Relaxed structures: P-421m BaSe3(100) on Fm-3m BaF2(111)

1 cell of BaSe3(100) on 2 of BaF2(111), with [001] along [10-1]; the film is strained by +3.2% and +2.9% in the plane and −2.8% along its normal. The learned potential PET-MAD placed the film on the substrate, for up to three pairs of terminations. DFT then relaxed up to 6 Å on each side of the interface, with the rest of the substrate held and the rest of the film rigid, and the same atoms of each slab alone.

The interface (19 Ba, 24 F and 21 Se atoms), relaxed in r2SCAN+rVV10:
64
Lattice="4.3524 0 0 0 7.5386 0 0 0 60.48" pbc="T T F"
F 2.177 3.768 7.607
F 0.001 7.537 7.607
Ba 2.173 1.251 8.432
Ba 4.349 5.02 8.432
F 4.352 2.509 9.34
F 2.175 6.278 9.34
F 2.177 1.258 11.076
F 0.001 5.028 11.076
Ba 4.348 2.512 11.986
Ba 2.172 6.282 11.986
F 0 0 12.887
F 2.176 3.769 12.887
F 0 2.513 14.664
F 2.176 6.282 14.664
Ba 0 0 15.552
Ba 2.176 3.769 15.552
F 2.176 1.256 16.441
F 0 5.026 16.441
F 0 0 18.217
F 2.176 3.769 18.217
Ba 2.176 1.256 19.106
Ba 0 5.026 19.106
F 0 2.513 19.994
F 2.176 6.282 19.994
F 2.176 1.256 21.771
F 0 5.026 21.771
Ba 0.004 2.517 22.69
Ba 2.174 6.279 22.655
F 4.347 0.004 23.56
F 2.182 3.765 23.631
F 0.017 2.463 25.341
F 2.167 6.308 25.256
Ba 4.327 7.506 26.216
Ba 2.202 3.873 26.3
F 0.02 5.088 26.859
F 2.131 0.145 27.748
Se 0.263 2.364 28.803
Se 3.194 3.847 29.988
Ba 2.405 0.249 30.241
Se 0.166 5.348 31.303
Se 0.33 1.653 32.352
Ba 2.442 3.991 33.63
Se 1.637 0.19 33.705
Se 0.301 6.276 35.02
Se 0.126 2.508 35.853
Ba 2.386 0.2 37.21
Se 3.173 3.969 37.218
Se 0.133 5.438 38.568
Se 0.297 1.668 39.406
Se 1.605 0.199 40.758
Ba 2.399 3.976 40.766
Se 0.301 6.276 42.123
Se 0.126 2.508 42.956
Ba 2.386 0.2 44.313
Se 3.173 3.969 44.321
Se 0.133 5.438 45.671
Se 0.297 1.668 46.508
Se 1.612 0.184 47.798
Ba 2.441 3.924 47.912
Se 0.318 6.251 49.171
Se 0.182 2.651 50.273
Ba 2.442 0.103 51.181
Se 3.268 4.228 51.619
Se 0.228 5.737 52.856

The strained slab of P-421m BaSe3(100) alone (7 Ba and 21 Se atoms), relaxed in r2SCAN+rVV10:
28
Lattice="4.3524 0 0 0 7.5386 0 0 0 38.4" pbc="T T F"
Se 0.229 2.206 7.13
Se 3.244 3.698 8.367
Ba 2.442 0.274 8.781
Se 0.181 5.266 9.702
Se 0.33 1.659 10.803
Ba 2.45 4.006 12.045
Se 1.645 0.198 12.159
Se 0.31 6.272 13.457
Se 0.135 2.503 14.29
Ba 2.395 0.196 15.647
Se 3.182 3.965 15.655
Se 0.142 5.434 17.005
Se 0.306 1.664 17.842
Se 1.614 0.195 19.195
Ba 2.409 3.972 19.203
Se 0.31 6.272 20.56
Se 0.135 2.503 21.393
Ba 2.395 0.196 22.75
Se 3.182 3.965 22.757
Se 0.142 5.434 24.108
Se 0.306 1.664 24.945
Se 1.621 0.18 26.235
Ba 2.45 3.92 26.349
Se 0.327 6.247 27.608
Se 0.191 2.647 28.71
Ba 2.451 0.099 29.618
Se 3.277 4.224 30.056
Se 0.237 5.733 31.293
